Relaxed crystal structures

LaMoO3 (R-3c), relaxed in r2SCAN+U:
{"group": "R-3c", "cell": {"a": 5.837, "c": 13.62}, "sites": [["La", "6a", 0, 0, 0.25], ["Mo", "6b", 0, 0, 0], ["O", "18e", 0.5951, 0, 0.25]]}

Mo2O5 (Pnna), relaxed in r2SCAN+U:
{"group": "Pnna", "cell": {"a": 13.908, "b": 11.246, "c": 6.989}, "sites": [["Mo", "4a", 0, 0, 0], ["Mo", "4d", 0.1184, 0.25, 0.25], ["Mo", "4c", 0.25, 0, 0.075], ["Mo", "4d", 0.5576, 0.25, 0.25], ["O", "8e", 0.0357, 0.1249, 0.1796], ["O", "8e", 0.2343, 0.128, 0.2183], ["O", "8e", 0.1457, 0.9869, 0.93], ["O", "8e", 0.018, 0.8735, 0.207], ["O", "8e", 0.8712, 0.7211, 0.0459]]}
